Relaxed structures from a DFT study of a free-standing (100) film of 7 cation layers cut from tetragonal (P42/nmc) HfO2; indexed on a 3.6 × 3.6 × 5.2 Å cell, bare

They can include metastable forms, forms that only their symmetry keeps from distorting, and reference structures, such as a clean host or a free molecule. Many lattices were held, and may come from another functional. Learned potentials proposed many of the starting structures, and made any amorphous part.

A film (14 Hf and 28 O atoms), relaxed in r2SCAN+rVV10:
42
Lattice="5.1571 0 0 0 7.1306 0 0 0 25.9" pbc="T T F"
O 3.156 1.773 7.013
O 1.04 5.325 7.381
O 3.446 5.35 7.605
Hf 2.278 0.079 7.74
O 0.888 1.782 7.75
Hf 2.268 3.477 7.742
Hf 4.915 5.34 8.962
O 3.618 0.215 9.283
O 3.62 3.344 9.276
O 1.039 6.977 9.442
Hf 0.001 1.776 9.542
O 1.042 3.705 9.454
O 1.505 1.773 11.048
O 4.163 5.343 10.989
Hf 2.595 0.001 11.185
Hf 2.594 3.552 11.185
O 4.066 1.783 11.299
O 1.693 5.343 11.422
Hf 5.153 5.341 12.783
O 1.038 3.558 12.946
O 3.641 7.128 12.948
O 3.641 3.564 12.952
O 1.038 7.123 12.955
Hf 5.154 1.775 13.117
O 1.695 1.778 14.478
O 4.068 5.348 14.602
Hf 2.596 3.566 14.716
Hf 2.595 7.117 14.716
O 4.164 1.778 14.911
O 1.507 5.339 14.853
O 1.043 0.14 16.448
Hf 0.002 5.342 16.359
O 1.041 3.412 16.457
O 3.62 3.779 16.619
O 3.622 6.909 16.623
Hf 4.917 1.775 16.939
Hf 2.277 3.644 18.16
O 0.89 5.345 18.151
Hf 2.272 7.042 18.159
O 3.448 1.782 18.295
O 1.042 1.766 18.52
O 3.158 5.34 18.887

A film (14 Hf and 28 O atoms), relaxed in r2SCAN+rVV10:
42
Lattice="5.1571 0 0 0 7.1306 0 0 0 25" pbc="T T F"
O 0.897 1.783 7.009
O 0.897 5.348 7.009
O 3.328 1.784 7.07
O 3.328 5.35 7.07
Hf 2.038 0.001 7.348
Hf 2.038 3.566 7.349
Hf 4.676 1.784 8.603
Hf 4.676 5.349 8.603
O 0.696 0.001 8.862
O 3.324 0.002 8.89
O 0.696 3.566 8.862
O 3.324 3.567 8.89
O 4.135 1.785 10.654
O 4.135 5.35 10.654
Hf 2.548 0.001 10.825
O 1.579 1.783 10.821
Hf 2.548 3.566 10.825
O 1.579 5.349 10.822
O 1.068 0.001 12.5
O 3.69 0.003 12.501
Hf 0.019 1.783 12.5
O 1.068 3.566 12.5
O 3.689 3.568 12.501
Hf 0.019 5.349 12.5
Hf 2.548 0.001 14.176
O 1.579 1.784 14.179
Hf 2.548 3.566 14.176
O 1.579 5.349 14.179
O 4.135 1.785 14.347
O 4.134 5.35 14.347
O 0.697 0.001 16.139
O 3.326 0.002 16.111
O 0.697 3.566 16.138
O 3.326 3.568 16.11
Hf 4.677 1.784 16.398
Hf 4.677 5.35 16.398
Hf 2.039 0.002 17.652
Hf 2.039 3.567 17.652
O 3.33 1.785 17.931
O 3.33 5.35 17.931
O 0.898 1.784 17.991
O 0.898 5.349 17.991

A film (14 Hf and 28 O atoms), relaxed in r2SCAN+rVV10:
42
Lattice="5.1571 0 0 0 7.1306 0 0 0 25" pbc="T T F"
O 1.184 1.786 7.016
O 1.184 5.351 7.016
O 3.615 1.787 7.074
O 3.615 5.352 7.074
Hf 2.323 0.004 7.353
Hf 2.323 3.569 7.353
Hf 4.961 1.786 8.607
Hf 4.961 5.352 8.607
O 0.981 0.003 8.867
O 3.61 0.004 8.893
O 0.981 3.568 8.867
O 3.61 3.57 8.893
O 4.415 1.788 10.656
O 4.415 5.353 10.656
Hf 2.828 0.002 10.825
O 1.86 1.785 10.822
Hf 2.828 3.567 10.825
O 1.86 5.35 10.822
O 1.35 0.002 12.5
O 3.971 0.005 12.5
Hf 0.3 1.785 12.5
O 1.35 3.568 12.5
O 3.971 3.57 12.5
Hf 0.3 5.35 12.5
Hf 2.828 0.002 14.175
O 1.86 1.785 14.178
Hf 2.828 3.567 14.175
O 1.86 5.35 14.178
O 4.415 1.787 14.344
O 4.415 5.352 14.344
O 0.982 0.002 16.132
O 3.61 0.003 16.107
O 0.982 3.568 16.132
O 3.61 3.569 16.107
Hf 4.961 1.785 16.393
Hf 4.961 5.351 16.393
Hf 2.323 0.002 17.647
Hf 2.323 3.568 17.647
O 3.614 1.786 17.926
O 3.614 5.351 17.926
O 1.183 1.785 17.984
O 1.183 5.35 17.984
